Relaxed structures: F-43m AlSb(110) on Pnma BaCu2Se2(001)

3 cells of AlSb(110) on 2 of BaCu2Se2(001), with [1-10] along [010]; the film is strained by +2.8% and −4.2% in the plane and −0.2% along its normal. The learned potential PET-MAD placed the film on the substrate, for up to three pairs of terminations. DFT then relaxed up to 6 Å on each side of the interface, with the rest of the substrate held and the rest of the film rigid, and the same atoms of each slab alone.

The interface (33 Al, 20 Ba, 40 Cu, 33 Sb and 40 Se atoms), relaxed in r2SCAN+rVV10:
166
Lattice="4.1754 0 0 0 19.0213 0 0 0 64" pbc="T T F"
Se 3.129 9.407 7.354
Se 3.129 18.917 7.354
Ba 1.041 2.258 7.58
Ba 1.041 11.768 7.58
Se 3.132 4.642 8.936
Ba 1.041 7.338 8.85
Se 3.132 14.152 8.936
Ba 1.041 16.849 8.85
Cu 3.133 0.481 9.688
Cu 3.133 9.992 9.688
Cu 1.044 4.056 10.344
Cu 1.044 13.567 10.344
Se 1.045 1.542 10.505
Se 1.045 11.053 10.505
Se 3.132 7.985 11.245
Se 3.132 17.495 11.245
Cu 3.132 5.466 11.29
Cu 3.132 14.977 11.29
Cu 1.047 8.923 12.084
Cu 1.047 18.434 12.084
Ba 3.131 2.296 12.75
Se 1.044 4.961 12.665
Ba 3.131 11.807 12.75
Se 1.044 14.472 12.665
Ba 3.131 7.051 14.313
Ba 3.131 16.562 14.313
Se 1.044 0.206 14.397
Se 1.044 9.717 14.397
Cu 1.044 4.232 15.022
Cu 1.044 13.743 15.022
Cu 3.131 0.739 15.753
Se 3.131 3.241 15.799
Cu 3.131 10.25 15.753
Se 3.131 12.752 15.799
Se 1.044 6.269 16.639
Se 1.044 15.78 16.639
Cu 1.044 8.771 16.685
Cu 1.044 18.282 16.685
Cu 3.131 5.279 17.416
Cu 3.131 14.789 17.416
Se 3.131 9.305 18.041
Se 3.131 18.815 18.041
Ba 1.044 2.459 18.125
Ba 1.044 11.97 18.125
Ba 1.044 7.215 19.688
Ba 1.044 16.725 19.688
Se 3.131 4.549 19.773
Se 3.131 14.06 19.773
Cu 3.131 0.523 20.398
Cu 3.131 10.034 20.398
Cu 1.044 4.016 21.129
Cu 1.044 13.527 21.129
Se 1.044 1.514 21.174
Se 1.044 11.025 21.174
Se 3.131 7.997 22.015
Se 3.131 17.507 22.015
Cu 3.131 5.495 22.061
Cu 3.131 15.005 22.061
Cu 1.044 8.987 22.792
Cu 1.044 18.498 22.792
Se 1.044 4.961 23.417
Se 1.044 14.472 23.417
Ba 3.131 2.296 23.501
Ba 3.131 11.807 23.501
Se 1.044 0.206 25.149
Ba 3.131 7.051 25.064
Se 1.044 9.717 25.149
Ba 3.131 16.562 25.064
Cu 1.044 4.232 25.773
Cu 1.044 13.743 25.773
Cu 3.131 0.739 26.505
Cu 3.131 10.25 26.505
Se 3.131 3.241 26.55
Se 3.131 12.752 26.55
Se 1.044 6.269 27.391
Cu 1.044 8.771 27.437
Se 1.044 15.78 27.391
Cu 1.044 18.282 27.437
Cu 3.131 5.279 28.168
Cu 3.131 14.789 28.168
Se 3.153 9.255 28.69
Ba 1.027 12.057 28.825
Ba 1.042 2.518 28.872
Se 3.079 18.829 28.874
Ba 1.226 7.235 30.364
Se 3.255 4.576 30.485
Se 3.04 14.108 30.599
Ba 0.924 16.665 30.626
Cu 3.014 10.195 30.888
Cu 2.952 0.788 31.103
Se 0.924 10.892 31.699
Se 0.851 1.573 32.015
Cu 1.458 3.945 32.123
Cu 0.808 13.362 32.07
Cu 3.412 5.367 32.736
Se 3.827 7.66 33.036
Cu 1.907 9.104 32.952
Se 2.889 17.803 33.117
Cu 2.874 12.898 33.416
Cu 0.793 18.914 33.849
Al 0.779 14.198 34.356
Al 0.578 2.302 34.459
Sb 2.648 3.895 34.629
Sb 2.691 10.712 34.852
Sb 2.874 15.863 34.926
Al 0.499 9.007 34.998
Sb 0.645 0.452 36.575
Al 2.704 5.421 36.838
Sb 0.619 7.052 36.839
Al 2.739 17.826 36.788
Sb 0.496 13.379 36.98
Al 2.565 11.801 37.202
Al 0.619 2.105 38.91
Sb 2.703 3.771 38.971
Al 0.59 8.484 39.068
Al 0.575 14.917 39.1
Sb 2.666 16.514 39.091
Sb 2.674 10.072 39.159
Sb 0.59 0.626 41.225
Al 2.681 5.343 41.225
Sb 0.59 6.967 41.225
Al 2.681 11.683 41.225
Sb 0.59 13.307 41.225
Al 2.681 18.024 41.225
Al 0.593 2.172 43.401
Sb 2.678 3.796 43.401
Al 0.593 8.513 43.401
Sb 2.678 10.137 43.401
Al 0.593 14.853 43.401
Sb 2.678 16.477 43.401
Sb 0.59 0.626 45.576
Al 2.681 5.343 45.577
Sb 0.59 6.967 45.576
Al 2.681 11.683 45.577
Sb 0.59 13.307 45.576
Al 2.681 18.024 45.577
Al 0.593 2.172 47.752
Sb 2.678 3.796 47.752
Al 0.593 8.513 47.752
Sb 2.678 10.137 47.752
Al 0.593 14.853 47.752
Sb 2.678 16.477 47.752
Sb 0.59 0.626 49.928
Al 2.681 5.343 49.928
Sb 0.59 6.967 49.928
Al 2.681 11.683 49.928
Sb 0.59 13.307 49.928
Al 2.681 18.024 49.928
Al 0.596 2.192 52.08
Sb 2.683 3.823 52.123
Al 0.596 8.532 52.08
Sb 2.683 10.164 52.123
Al 0.596 14.873 52.08
Sb 2.683 16.504 52.123
Sb 0.596 0.609 54.233
Sb 0.596 6.95 54.233
Sb 0.596 13.29 54.233
Al 2.686 5.312 54.373
Al 2.686 11.652 54.373
Al 2.686 17.992 54.373
Al 0.591 2.671 55.862
Al 0.591 9.011 55.862
Al 0.591 15.352 55.862
Sb 2.679 3.987 56.699
Sb 2.679 10.328 56.699
Sb 2.679 16.668 56.699

The strained slab of F-43m AlSb(110) alone (33 Al and 33 Sb atoms), relaxed in r2SCAN+rVV10:
66
Lattice="4.1754 0 0 0 19.0213 0 0 0 35.84" pbc="T T F"
Sb 2.658 4.011 6.786
Sb 2.658 10.351 6.786
Sb 2.658 16.691 6.787
Al 0.57 2.686 7.62
Al 0.571 9.026 7.62
Al 0.571 15.366 7.621
Al 2.659 5.329 9.121
Al 2.66 11.669 9.121
Al 2.66 18.01 9.121
Sb 0.572 0.62 9.252
Sb 0.572 6.96 9.252
Sb 0.572 13.3 9.252
Al 0.572 2.204 11.415
Sb 2.66 3.839 11.368
Al 0.572 8.545 11.415
Sb 2.66 10.179 11.368
Al 0.572 14.885 11.415
Sb 2.66 16.519 11.368
Sb 0.571 0.644 13.568
Al 2.661 5.36 13.568
Sb 0.571 6.984 13.568
Al 2.661 11.701 13.568
Sb 0.571 13.325 13.568
Al 2.661 18.041 13.568
Al 0.574 2.19 15.744
Sb 2.658 3.814 15.744
Al 0.574 8.531 15.744
Sb 2.658 10.154 15.744
Al 0.574 14.871 15.744
Sb 2.658 16.495 15.744
Sb 0.571 0.644 17.919
Al 2.661 5.36 17.919
Sb 0.571 6.984 17.919
Al 2.661 11.701 17.919
Sb 0.571 13.325 17.919
Al 2.661 18.041 17.919
Al 0.574 2.19 20.095
Sb 2.658 3.814 20.095
Al 0.574 8.531 20.095
Sb 2.658 10.154 20.095
Al 0.574 14.871 20.095
Sb 2.658 16.495 20.095
Sb 0.571 0.644 22.271
Al 2.661 5.36 22.271
Sb 0.571 6.984 22.271
Al 2.661 11.701 22.271
Sb 0.571 13.325 22.271
Al 2.661 18.041 22.271
Al 0.576 2.21 24.423
Al 0.576 8.55 24.423
Al 0.576 14.89 24.423
Sb 2.664 3.841 24.466
Sb 2.664 10.182 24.466
Sb 2.664 16.522 24.466
Sb 0.577 0.627 26.576
Sb 0.577 6.967 26.576
Sb 0.577 13.308 26.576
Al 2.666 5.329 26.716
Al 2.666 11.67 26.716
Al 2.666 18.01 26.716
Al 0.572 2.688 28.205
Al 0.572 9.029 28.205
Al 0.572 15.369 28.205
Sb 2.659 4.005 29.042
Sb 2.659 10.345 29.042
Sb 2.659 16.686 29.042

The interface (33 Al, 20 Ba, 40 Cu, 33 Sb and 40 Se atoms), relaxed in r2SCAN+rVV10:
166
Lattice="4.1754 0 0 0 19.0213 0 0 0 64" pbc="T T F"
Se 1.049 6.055 7.041
Se 1.049 15.566 7.041
Cu 1.041 8.428 7.535
Cu 1.041 17.939 7.535
Cu 3.136 5.602 8.007
Cu 3.136 15.113 8.007
Se 3.13 -0.001 8.291
Se 3.13 9.509 8.291
Ba 1.042 2.58 8.542
Ba 1.042 12.091 8.542
Se 3.135 4.534 10.234
Ba 1.044 7.178 10.216
Se 3.135 14.045 10.234
Ba 1.044 16.689 10.216
Cu 3.132 0.508 10.681
Cu 3.132 10.018 10.681
Se 1.044 1.477 11.559
Cu 1.046 3.968 11.568
Se 1.044 10.987 11.559
Cu 1.046 13.478 11.568
Se 3.131 7.997 12.436
Se 3.131 17.507 12.436
Cu 3.131 5.495 12.482
Cu 3.131 15.005 12.482
Cu 1.044 8.987 13.213
Cu 1.044 18.498 13.213
Se 1.044 4.961 13.838
Se 1.044 14.472 13.838
Ba 3.131 2.296 13.922
Ba 3.131 11.807 13.922
Ba 3.131 7.051 15.485
Ba 3.131 16.562 15.485
Se 1.044 0.206 15.57
Se 1.044 9.717 15.57
Cu 1.044 4.232 16.195
Cu 1.044 13.743 16.195
Cu 3.131 0.739 16.926
Cu 3.131 10.25 16.926
Se 3.131 3.241 16.971
Se 3.131 12.752 16.971
Se 1.044 6.269 17.812
Se 1.044 15.78 17.812
Cu 1.044 8.771 17.858
Cu 1.044 18.282 17.858
Cu 3.131 5.279 18.589
Cu 3.131 14.789 18.589
Se 3.131 9.305 19.213
Se 3.131 18.815 19.213
Ba 1.044 2.459 19.298
Ba 1.044 11.97 19.298
Se 3.131 4.549 20.946
Ba 1.044 7.215 20.861
Se 3.131 14.06 20.946
Ba 1.044 16.725 20.861
Cu 3.131 0.523 21.57
Cu 3.131 10.034 21.57
Se 1.044 1.514 22.347
Cu 1.044 4.016 22.302
Se 1.044 11.025 22.347
Cu 1.044 13.527 22.302
Cu 3.131 5.495 23.233
Se 3.131 7.997 23.188
Cu 3.131 15.005 23.233
Se 3.131 17.507 23.188
Cu 1.044 8.987 23.965
Cu 1.044 18.498 23.965
Se 1.044 4.961 24.589
Se 1.044 14.472 24.589
Ba 3.131 2.296 24.674
Ba 3.131 11.807 24.674
Ba 3.131 7.051 26.237
Ba 3.131 16.562 26.237
Se 1.044 0.206 26.321
Se 1.044 9.717 26.321
Cu 1.044 4.232 26.946
Cu 1.044 13.743 26.946
Cu 3.131 0.739 27.677
Se 3.131 3.241 27.723
Cu 3.131 10.25 27.677
Se 3.131 12.752 27.723
Se 1.009 15.794 28.494
Cu 1.089 8.774 28.625
Cu 1.013 18.3 28.603
Se 1.045 6.27 28.693
Cu 3.084 14.792 29.292
Cu 3.13 5.264 29.463
Se 3.091 18.884 29.91
Se 3.223 9.342 30.012
Ba 1.049 12.073 29.996
Ba 1.028 2.394 30.07
Ba 0.802 16.611 31.517
Se 3.022 14.082 31.575
Ba 1.222 7.45 31.754
Se 3.137 4.655 31.895
Cu 3.332 10.385 32.249
Cu 0.933 13.634 32.895
Cu 1.095 4.109 33.056
Se 1.253 11.193 33.065
Se 2.742 18.201 33.417
Cu 0.666 0.179 33.776
Sb 0.243 2.388 34.843
Sb 3.925 8.385 34.866
Sb 0.53 14.987 35.001
Al 1.829 10.025 35.119
Al 2.615 16.57 35.214
Al 2.336 3.898 35.287
Sb 2.287 11.794 37.113
Al 0.235 13.444 37.124
Al 0.399 0.845 37.205
Al 0.035 7.178 37.184
Sb 2.151 5.566 37.287
Sb 2.481 18.253 37.265
Al 2.29 10.337 39.344
Sb 0.216 15.001 39.333
Sb 0.208 2.366 39.373
Al 2.28 3.963 39.407
Sb 0.198 8.705 39.369
Al 2.314 16.639 39.397
Al 0.209 0.811 41.544
Sb 2.294 5.527 41.544
Al 0.209 7.151 41.544
Sb 2.294 11.868 41.544
Al 0.209 13.492 41.544
Sb 2.294 18.208 41.544
Sb 0.206 2.357 43.72
Al 2.297 3.981 43.72
Sb 0.206 8.698 43.72
Al 2.297 10.321 43.72
Sb 0.206 15.038 43.72
Al 2.297 16.662 43.72
Al 0.209 0.811 45.895
Sb 2.294 5.527 45.895
Al 0.209 7.151 45.895
Sb 2.294 11.868 45.895
Al 0.209 13.492 45.895
Sb 2.294 18.208 45.895
Sb 0.206 2.357 48.071
Al 2.297 3.981 48.071
Sb 0.206 8.698 48.071
Al 2.297 10.321 48.071
Sb 0.206 15.038 48.071
Al 2.297 16.662 48.071
Al 0.209 0.811 50.247
Sb 2.294 5.527 50.247
Al 0.209 7.151 50.247
Sb 2.294 11.868 50.247
Al 0.209 13.492 50.247
Sb 2.294 18.208 50.247
Sb 0.212 2.33 52.442
Al 2.3 3.962 52.399
Sb 0.212 8.67 52.442
Al 2.3 10.302 52.399
Sb 0.212 15.011 52.442
Al 2.3 16.642 52.399
Sb 2.3 5.544 54.552
Sb 2.3 11.885 54.552
Sb 2.3 18.225 54.552
Al 0.214 0.842 54.692
Al 0.214 7.182 54.692
Al 0.214 13.523 54.692
Al 2.295 3.483 56.181
Al 2.295 9.823 56.181
Al 2.295 16.164 56.181
Sb 0.207 2.166 57.018
Sb 0.207 8.507 57.018
Sb 0.207 14.847 57.018

The interface (33 Al, 20 Ba, 40 Cu, 33 Sb and 40 Se atoms), relaxed in r2SCAN+rVV10:
166
Lattice="4.1754 0 0 0 19.0213 0 0 0 64" pbc="T T F"
Se 3.151 3.125 6.69
Se 3.151 12.636 6.69
Cu 1.068 4.253 6.876
Cu 1.068 13.764 6.876
Cu 3.134 1.033 7.515
Cu 3.134 10.544 7.515
Se 1.038 6.386 7.875
Se 1.038 15.896 7.875
Cu 1.047 8.759 8.306
Cu 1.047 18.27 8.306
Cu 3.126 5.445 8.563
Cu 3.126 14.955 8.563
Se 3.133 9.28 9.396
Se 3.133 18.791 9.396
Ba 1.046 2.587 9.5
Ba 1.046 12.098 9.5
Ba 1.043 7.135 11.049
Ba 1.043 16.646 11.049
Se 3.132 4.588 11.06
Se 3.132 14.099 11.06
Cu 3.131 0.523 11.718
Cu 3.131 10.034 11.718
Cu 1.044 4.016 12.449
Cu 1.044 13.527 12.449
Se 1.044 1.514 12.495
Se 1.044 11.025 12.495
Se 3.131 7.997 13.335
Se 3.131 17.507 13.335
Cu 3.131 5.495 13.381
Cu 3.131 15.005 13.381
Cu 1.044 8.987 14.112
Cu 1.044 18.498 14.112
Se 1.044 4.961 14.737
Se 1.044 14.472 14.737
Ba 3.131 2.296 14.821
Ba 3.131 11.807 14.821
Ba 3.131 7.051 16.384
Ba 3.131 16.562 16.384
Se 1.044 0.206 16.469
Se 1.044 9.717 16.469
Cu 1.044 4.232 17.094
Cu 1.044 13.743 17.094
Cu 3.131 0.739 17.825
Cu 3.131 10.25 17.825
Se 3.131 3.241 17.87
Se 3.131 12.752 17.87
Se 1.044 6.269 18.711
Se 1.044 15.78 18.711
Cu 1.044 8.771 18.757
Cu 1.044 18.282 18.757
Cu 3.131 5.279 19.488
Cu 3.131 14.789 19.488
Se 3.131 9.305 20.113
Se 3.131 18.815 20.113
Ba 1.044 2.459 20.197
Ba 1.044 11.97 20.197
Se 3.131 4.549 21.845
Ba 1.044 7.215 21.76
Se 3.131 14.06 21.845
Ba 1.044 16.725 21.76
Cu 3.131 0.523 22.469
Cu 3.131 10.034 22.469
Se 1.044 1.514 23.246
Cu 1.044 4.016 23.201
Se 1.044 11.025 23.246
Cu 1.044 13.527 23.201
Cu 3.131 5.495 24.133
Se 3.131 7.997 24.087
Cu 3.131 15.005 24.133
Se 3.131 17.507 24.087
Cu 1.044 8.987 24.864
Cu 1.044 18.498 24.864
Se 1.044 4.961 25.488
Se 1.044 14.472 25.488
Ba 3.131 2.296 25.573
Ba 3.131 11.807 25.573
Ba 3.129 7.107 27.09
Ba 3.13 16.587 27.119
Se 1.043 0.201 27.21
Se 1.043 9.785 27.197
Cu 1.043 4.212 27.853
Cu 1.042 13.695 27.863
Cu 3.132 0.693 28.61
Se 3.131 3.192 28.59
Cu 3.13 10.22 28.625
Se 3.13 12.718 28.709
Se 1.041 6.342 29.305
Se 1.042 15.788 29.436
Cu 1.042 8.864 29.486
Cu 1.043 18.342 29.515
Cu 3.128 5.265 30.079
Cu 3.129 14.748 30.15
Se 3.129 9.377 30.913
Se 3.128 18.883 30.91
Ba 1.041 2.591 31.031
Ba 1.041 12.005 31.188
Ba 1.041 7.078 32.281
Se 3.128 4.659 32.372
Ba 1.04 16.71 32.363
Se 3.127 14.273 32.694
Sb 1.037 11.732 35
Al 3.125 13.348 35.02
Sb 1.039 18.526 35.285
Sb 1.034 5.533 35.355
Al 3.127 0.821 36.013
Al 3.122 6.861 36.21
Sb 3.125 15.152 37.221
Al 1.036 10.674 37.416
Al 1.038 16.796 37.401
Sb 3.124 9.055 37.599
Al 1.038 4.297 37.663
Sb 3.125 2.704 37.768
Al 3.124 13.792 39.601
Sb 1.037 18.347 39.64
Al 3.124 7.455 39.728
Sb 1.036 12.147 39.669
Al 3.124 0.954 39.789
Sb 1.037 5.842 39.79
Sb 3.123 2.61 41.883
Al 1.039 4.234 41.883
Sb 3.123 8.95 41.883
Al 1.039 10.574 41.883
Sb 3.123 15.291 41.883
Al 1.039 16.915 41.883
Al 3.127 1.063 44.059
Sb 1.036 5.78 44.059
Al 3.127 7.404 44.059
Sb 1.036 12.121 44.059
Al 3.127 13.744 44.059
Sb 1.036 18.461 44.059
Sb 3.123 2.61 46.234
Al 1.039 4.234 46.234
Sb 3.123 8.95 46.234
Al 1.039 10.574 46.234
Sb 3.123 15.291 46.234
Al 1.039 16.915 46.234
Al 3.127 1.063 48.41
Sb 1.036 5.78 48.41
Al 3.127 7.404 48.41
Sb 1.036 12.121 48.41
Al 3.127 13.744 48.41
Sb 1.036 18.461 48.41
Sb 3.123 2.61 50.586
Al 1.039 4.234 50.586
Sb 3.123 8.95 50.586
Al 1.039 10.574 50.586
Sb 3.123 15.291 50.586
Al 1.039 16.915 50.586
Al 3.129 1.044 52.738
Al 3.129 7.384 52.738
Al 3.129 13.725 52.738
Sb 1.041 5.753 52.781
Sb 1.041 12.093 52.781
Sb 1.041 18.434 52.781
Sb 3.129 2.627 54.891
Sb 3.129 8.967 54.891
Sb 3.129 15.308 54.891
Al 1.044 4.265 55.031
Al 1.044 10.605 55.031
Al 1.044 16.946 55.031
Al 3.124 0.565 56.52
Al 3.124 6.906 56.52
Al 3.124 13.246 56.52
Sb 1.037 5.589 57.357
Sb 1.037 11.93 57.357
Sb 1.037 18.27 57.357
